Relaxed point defects in MgBeSn2P4 (I-4)

Each is one defect in a periodic cell, named by the atoms that it adds and removes. Nearby atoms may have rearranged, and its site needn't be the most stable one. Unless it was free, the lattice is the bulk crystal's, which may come from another functional.

V in place of one Sn atom (Be6Mg6P24Sn11V, atomic moments summing to 1 μB), relaxed in r2SCAN:
48
Lattice="2.8059 -8.4177 -5.6696 2.8059 8.4177 -5.6696 8.4177 -2.8059 5.6696" pbc="T T T"
Mg 5.609 -0.004 -11.332
Be 5.608 -2.829 -8.494
Sn 8.398 0.003 -8.477
P 4.331 -4.085 -7.185
P 6.745 -1.425 -7.143
P 4.48 1.41 -7.148
Sn 5.614 -5.618 -5.664
Mg 8.367 -2.75 -5.67
Mg 2.867 -2.732 -5.656
V 5.609 -0.003 -5.669
Mg 2.855 2.732 -5.671
Mg 8.342 2.725 -5.658
Sn 5.594 5.61 -5.663
P 4.209 -1.127 -4.176
P 7.015 1.112 -4.172
P 4.069 -6.879 -4.133
P 12.765 -4.366 -4.141
P 7.16 -4.339 -4.147
P 9.724 -1.27 -4.138
P 4.059 4.322 -4.142
Be 2.788 -0.013 -2.85
Be 2.812 -5.592 -2.835
Be 8.417 -5.616 -2.837
Sn 5.623 -2.792 -2.849
Sn 11.244 -2.822 -2.815
Be 8.441 -0.025 -2.833
Sn 5.597 2.772 -2.842
Sn 11.215 2.795 -2.828
Be 8.391 5.59 -2.83
P 9.678 -9.969 -1.522
P 7.145 -6.871 -1.509
P 9.684 -4.359 -1.516
P 4.078 -4.327 -1.525
P 1.529 -1.266 -1.531
P 7.153 -1.272 -1.517
P 4.05 1.243 -1.525
P 9.705 1.231 -1.513
P 7.108 4.334 -1.516
Sn 8.447 -8.399 0.005
Sn 8.38 -2.843 0.007
Mg 5.594 -0.019 0.004
Sn 8.41 2.787 0.006
P 9.994 -7.11 1.528
P 6.826 -4.126 1.532
P 9.927 -1.562 1.519
P 4.319 -1.543 1.548
P 6.865 1.52 1.529
Sn 8.41 -0.014 2.834

Ag in place of one Mg atom (AgBe6Mg5P24Sn12, charge -1), relaxed in r2SCAN:
48
Lattice="2.8059 -8.4177 -5.6696 2.8059 8.4177 -5.6696 8.4177 -2.8059 5.6696" pbc="T T T"
Be 5.599 -2.808 -8.521
P 4.332 -4.08 -7.203
P 6.881 -1.54 -7.204
P 4.339 1.543 -7.202
Sn 5.581 -5.623 -5.657
Mg 8.421 -2.798 -5.677
Sn 5.607 -0.003 -5.681
P 4.041 -6.897 -4.16
P 7.153 -4.339 -4.153
P 12.79 -4.334 -4.159
P 4.071 -1.277 -4.151
P 4.075 4.344 -4.154
P 9.696 -1.274 -4.143
P 7.147 1.265 -4.144
Sn 5.597 -8.392 -2.855
Be 2.82 -5.619 -2.855
Sn 11.244 -2.829 -2.855
Be 8.415 -5.615 -2.843
Sn 5.613 -2.811 -2.838
Be 2.793 -0.014 -2.84
Be 8.427 -0.002 -2.841
Sn 5.61 2.812 -2.836
P 9.692 -9.991 -1.512
P 7.148 -6.874 -1.524
P 4.079 -4.348 -1.524
P 9.683 -4.346 -1.525
P 7.147 -1.263 -1.525
P 1.523 -1.236 -1.519
P 4.063 1.27 -1.529
P 9.69 1.28 -1.53
P 7.151 4.348 -1.525
Sn 8.429 -8.434 -0.023
Mg 5.616 -5.615 0.001
Mg 11.216 -5.625 -0.006
Sn 2.795 -2.784 -0.024
Sn 8.416 -2.811 0.002
Mg 5.602 0.004 -0.004
Mg 11.218 0.001 -0.007
Sn 8.432 2.818 0.016
Ag 11.221 5.606 0.002
P 9.954 -7.16 1.523
P 6.873 -4.075 1.528
P 4.333 -1.529 1.526
P 9.952 -1.533 1.524
P 6.872 1.535 1.52
Sn 8.442 -5.594 2.84
Be 5.611 -2.792 2.832
Sn 8.389 -0.022 2.849

Ag in place of one Mg atom (AgBe6Mg5P24Sn12, charge +1, atomic moments summing to 1.1 μB), relaxed in r2SCAN:
48
Lattice="2.8059 -8.4177 -5.6696 2.8059 8.4177 -5.6696 8.4177 -2.8059 5.6696" pbc="T T T"
Be 5.642 -2.799 -8.482
Sn 8.415 -0.041 -8.485
Be 5.565 2.787 -8.497
P 4.33 -4.069 -7.199
P 6.877 -1.548 -7.159
P 4.329 1.544 -7.174
Sn 5.579 -5.644 -5.699
Sn 5.602 0.006 -5.652
Sn 11.234 -0.04 -5.652
Mg 2.807 2.829 -5.664
Mg 8.411 2.793 -5.688
Mg 8.4 -2.84 -5.646
Sn 5.595 5.631 -5.647
P 4.038 -6.929 -4.128
P 7.101 -4.383 -4.131
P 12.802 -4.308 -4.1
P 4.054 -1.279 -4.143
P 9.675 -1.288 -4.135
P 7.152 1.275 -4.142
P 4.075 4.351 -4.126
Be 8.415 -5.621 -2.86
Be 2.801 0.025 -2.859
Sn 5.604 -2.799 -2.838
Sn 11.214 -2.797 -2.807
Be 8.414 0.005 -2.842
Sn 5.626 2.816 -2.83
P 9.723 -9.975 -1.569
P 1.511 -1.236 -1.555
P 7.172 -6.906 -1.545
P 9.67 -4.364 -1.532
P 4.045 -4.334 -1.547
P 7.145 -1.26 -1.535
P 4.078 1.264 -1.536
P 9.697 1.275 -1.533
P 7.152 4.378 -1.526
Mg 11.213 -5.616 -0.009
Sn 8.412 -2.805 -0.02
Mg 5.634 0.029 -0.012
Sn 8.461 2.853 -0.034
Ag 11.204 5.597 -0.008
P 9.963 -7.156 1.521
P 6.871 -4.082 1.493
P 4.366 -1.514 1.515
P 9.958 -1.536 1.5
P 6.919 1.582 1.51
Sn 8.398 -5.614 2.804
Be 5.621 -2.83 2.807
Sn 8.441 0.014 2.796

Ag in place of one Mg atom (AgBe6Mg5P24Sn12, charge +3), loosely relaxed in r2SCAN:
48
Lattice="2.8059 -8.4177 -5.6696 2.8059 8.4177 -5.6696 8.4177 -2.8059 5.6696" pbc="T T T"
Sn 8.437 -0.208 -8.587
Be 5.707 -2.882 -8.439
Be 5.184 3.147 -8.191
P 4.333 -4.06 -7.195
P 6.89 -1.557 -7.157
P 4.328 1.513 -7.179
Sn 5.601 -5.728 -5.888
Mg 8.359 -2.906 -5.595
Sn 5.656 0.045 -5.64
Sn 11.103 0.095 -5.61
Mg 2.848 2.836 -5.627
Ag 13.174 -2.778 -5.502
P 4.264 -7.938 -5.226
P 6.962 -4.498 -4.155
P 4.067 -1.248 -4.182
P 7.241 1.284 -4.154
P 9.699 -6.832 -4.143
P 9.653 -1.31 -4.116
P 4.155 4.367 -4.117
P 12.734 -4.448 -3.912
Be 8.354 -5.64 -2.873
Sn 5.575 -2.791 -2.876
Be 2.934 0.106 -2.876
Sn 5.768 2.875 -2.871
Be 8.449 0.006 -2.831
Sn 11.142 -2.818 -2.734
Be 8.478 5.635 -2.739
P 7.039 -6.892 -1.64
P 7.159 -1.284 -1.565
P 4.251 1.303 -1.645
P 9.676 -9.737 -1.544
P 9.591 -4.399 -1.502
P 4.048 -4.331 -1.541
P 9.738 1.305 -1.49
P 7.195 4.416 -1.463
P 1.824 -1.001 -1.262
Mg 5.633 -5.588 -0.019
Mg 11.21 -5.591 -0.012
Sn 8.405 -2.784 0.011
Mg 5.688 0.034 -0.047
Sn 8.441 2.816 0.002
Sn 2.961 -2.817 0.107
P 4.54 -1.547 1.547
P 9.975 -1.528 1.527
P 9.865 -6.991 1.58
P 6.859 -4.006 1.571
Sn 8.474 0.075 2.761
Sn 8.378 -5.424 2.973

Ag in place of one Mg atom (AgBe6Mg5P24Sn12, atomic moments summing to 0.6 μB), relaxed in r2SCAN:
48
Lattice="2.8059 -8.4177 -5.6696 2.8059 8.4177 -5.6696 8.4177 -2.8059 5.6696" pbc="T T T"
Be 5.597 -2.78 -8.511
Sn 8.418 0.002 -8.495
Be 5.614 2.782 -8.515
P 4.334 -4.075 -7.193
P 6.871 -1.537 -7.188
P 4.333 1.548 -7.193
Sn 5.605 -5.619 -5.664
Mg 8.409 -2.804 -5.666
Sn 5.607 0.013 -5.672
Sn 11.249 -0.042 -5.649
P 4.077 -6.918 -4.158
P 12.755 -4.303 -4.154
P 7.154 -4.35 -4.136
P 4.077 -1.274 -4.148
P 9.677 -1.271 -4.132
P 7.143 1.283 -4.145
P 4.059 4.364 -4.147
Be 2.819 0.024 -2.857
Be 8.408 5.589 -2.851
Be 8.423 -5.621 -2.834
Sn 5.626 -2.798 -2.839
Sn 11.217 -2.811 -2.827
Be 8.418 0.018 -2.84
Sn 5.607 2.826 -2.841
P 9.701 -10.019 -1.552
P 1.53 -1.203 -1.561
P 7.175 -6.902 -1.515
P 4.059 -4.324 -1.541
P 9.678 -4.35 -1.515
P 7.151 -1.252 -1.526
P 4.078 1.278 -1.534
P 9.682 1.29 -1.525
P 7.138 4.357 -1.525
Mg 5.609 -5.618 -0.012
Mg 11.221 -5.616 -0.003
Sn 2.785 -2.769 0.009
Sn 8.415 -2.8 -0.006
Ag 0.004 -0.009 -0.008
Mg 5.614 0.013 -0.008
Mg 11.22 0.022 -0.011
Sn 8.418 2.83 0.012
P 9.969 -7.152 1.533
P 6.869 -4.076 1.505
P 4.35 -1.521 1.528
P 9.964 -1.528 1.508
P 6.879 1.534 1.531
Sn 8.409 -5.595 2.828
Sn 8.423 -0.013 2.832

Ag in place of one Mg atom (AgBe6Mg5P24Sn12, charge +2, atomic moments summing to 0.6 μB), loosely relaxed in r2SCAN:
48
Lattice="2.8059 -8.4177 -5.6696 2.8059 8.4177 -5.6696 8.4177 -2.8059 5.6696" pbc="T T T"
Sn 8.454 -0.199 -8.592
Be 5.671 -2.859 -8.448
Be 5.186 3.14 -8.197
P 4.33 -4.073 -7.192
P 6.889 -1.563 -7.174
P 4.319 1.506 -7.187
Sn 5.63 -5.724 -5.881
Sn 5.664 0.04 -5.659
Mg 8.37 -2.884 -5.622
Sn 11.097 0.094 -5.633
Mg 2.833 2.827 -5.635
Ag 13.241 -2.774 -5.52
P 4.335 -7.883 -5.175
P 6.996 -4.474 -4.163
P 4.073 -1.242 -4.184
P 7.237 1.284 -4.163
P 9.65 -6.879 -4.145
P 9.65 -1.3 -4.123
P 4.13 4.364 -4.123
P 12.703 -4.458 -3.964
Be 8.357 -5.643 -2.864
Sn 5.583 -2.793 -2.885
Be 2.948 0.122 -2.868
Sn 5.771 2.885 -2.879
Sn 11.15 -2.831 -2.776
Be 8.443 0.002 -2.835
Sn 11.187 2.996 -2.669
Be 8.488 5.626 -2.737
P 7.02 -6.872 -1.629
P 7.157 -1.288 -1.559
P 4.275 1.319 -1.65
P 9.655 -9.754 -1.537
P 9.605 -4.39 -1.506
P 4.039 -4.322 -1.54
P 9.715 1.301 -1.48
P 7.207 4.401 -1.463
P 1.85 -0.95 -1.22
Mg 5.626 -5.575 -0.013
Mg 11.213 -5.596 -0.009
Sn 8.42 -2.783 0.015
Mg 5.659 -0.004 -0.041
Sn 8.4 2.786 0.036
Sn 2.943 -2.814 0.114
P 9.973 -1.519 1.541
P 9.859 -6.996 1.581
P 6.874 -4.008 1.578
P 4.536 -1.588 1.56
Sn 8.44 0.061 2.78
